Relaxed crystal structures

Ta2NiAs (P21/m), relaxed in PBEsol:
{"group": "P2_1/m", "cell": {"a": 5.084, "b": 3.572, "c": 7.008, "beta": 109.88}, "sites": [["Ta", "2e", 0.1854, 0.25, 0.4277], ["Ta", "2e", 0.1926, 0.25, 0.919], ["Ni", "2e", 0.649, 0.25, 0.2858], ["As", "2e", 0.6464, 0.25, 0.7836]]}
